Relaxed point defects in BeS (F-43m)

Each is one defect in a periodic cell, named by the atoms that it adds and removes. Nearby atoms may have rearranged, and its site needn't be the most stable one. Unless it was free, the lattice is the bulk crystal's, which may come from another functional.

One Be vacancy (Be63S64, charge -2), relaxed in r2SCAN:
127
Lattice="-9.7373 0 9.7373 0 9.7373 9.7373 -9.7373 9.7373 0" pbc="T T T"
S -3.649 3.651 3.647
S -6.09 6.091 3.646
S -8.524 8.525 3.644
S -10.954 10.954 3.645
Be -9.738 9.736 4.842
Be -4.869 4.869 4.866
Be -7.318 7.318 4.856
Be -12.158 12.157 4.857
S -6.089 3.651 6.086
S -8.524 6.085 6.081
S -3.649 6.091 6.087
S -10.955 8.521 6.083
S -6.083 8.526 6.082
S -13.392 10.952 6.082
S -8.521 10.956 6.083
S -10.951 13.394 6.082
Be -7.317 4.858 7.315
Be -9.742 7.297 7.297
Be -4.858 7.317 7.316
Be -12.176 9.732 7.297
Be -7.299 9.741 7.298
Be -14.616 12.157 7.316
Be -9.733 12.175 7.297
Be -12.157 14.617 7.317
S -8.521 3.649 8.521
S -10.955 6.085 8.519
S -6.083 6.085 8.524
S -13.391 8.521 8.518
S -8.52 8.521 8.519
S -3.646 8.524 8.523
S -15.829 10.955 8.52
S -10.955 10.956 8.519
S -6.084 10.956 8.52
S -13.392 13.394 8.523
S -8.52 13.392 8.519
S -10.952 15.831 8.523
Be -9.737 4.842 9.736
Be -12.176 7.297 9.731
Be -7.298 7.297 9.742
Be -14.631 9.736 9.735
Be -9.737 9.736 9.736
Be -4.843 9.736 9.738
Be -12.176 12.175 9.741
Be -7.298 12.175 9.732
Be -9.737 14.63 9.736
Be -17.078 12.133 9.79
Be -14.606 14.605 9.759
Be -12.134 17.077 9.793
S -13.393 6.085 10.949
S -15.83 8.525 10.95
S -6.084 13.394 10.95
S -8.524 15.832 10.95
S -10.953 3.648 10.952
S -8.52 6.084 10.954
S -10.955 8.521 10.954
S -6.084 8.521 10.954
S -18.245 10.971 10.966
S -13.391 10.956 10.953
S -8.52 10.956 10.954
S -3.646 10.954 10.953
S -15.818 13.396 10.957
S -10.955 13.392 10.954
S -13.396 15.818 10.957
S -10.97 18.246 10.969
Be -17.08 9.792 12.13
Be -19.421 12.132 12.132
Be -9.793 17.078 12.132
Be -12.135 19.419 12.134
Be -12.157 4.858 12.156
Be -14.617 7.318 12.155
Be -9.732 7.297 12.175
Be -12.176 9.741 12.175
Be -7.298 9.731 12.175
Be -14.616 12.174 12.176
Be -9.742 12.175 12.175
Be -4.858 12.157 12.156
Be -17.036 14.594 12.176
Be -12.177 14.614 12.177
Be -7.319 14.617 12.155
Be -14.596 17.034 12.176
S -10.951 6.085 13.391
S -13.392 8.526 13.391
S -8.519 8.521 13.39
S -15.818 10.958 13.394
S -10.954 10.956 13.391
S -6.083 10.952 13.391
S -18.255 13.395 13.394
S -13.39 13.39 13.39
S -8.524 13.394 13.391
S -15.822 15.822 13.39
S -10.958 15.818 13.395
S -13.395 18.256 13.395
Be -12.156 7.318 14.616
Be -9.736 9.736 14.63
Be -14.606 9.759 14.605
Be -17.036 12.174 14.595
Be -12.176 12.174 14.616
Be -7.318 12.157 14.616
Be -19.452 14.605 14.605
Be -14.606 14.604 14.607
Be -9.759 14.605 14.605
Be -17.035 17.033 14.615
Be -12.176 17.034 14.596
Be -14.606 19.452 14.605
S -10.951 8.525 15.829
S -13.394 10.958 15.818
S -8.522 10.954 15.829
S -15.822 13.389 15.822
S -10.957 13.395 15.818
S -18.255 15.818 15.816
S -13.389 15.823 15.822
S -15.817 18.256 15.816
Be -14.595 12.174 17.036
Be -17.035 14.614 17.035
Be -12.175 14.593 17.036
Be -14.616 17.034 17.035
Be -12.132 9.79 17.08
Be -9.789 12.132 17.079
Be -19.42 17.078 17.078
Be -17.077 19.42 17.077
S -10.966 10.969 18.245
S -18.243 18.246 18.241
S -13.394 13.395 18.255
S -15.817 15.818 18.254
Be -12.132 12.131 19.421
Be -17.08 17.079 19.418
Be -14.606 14.604 19.452
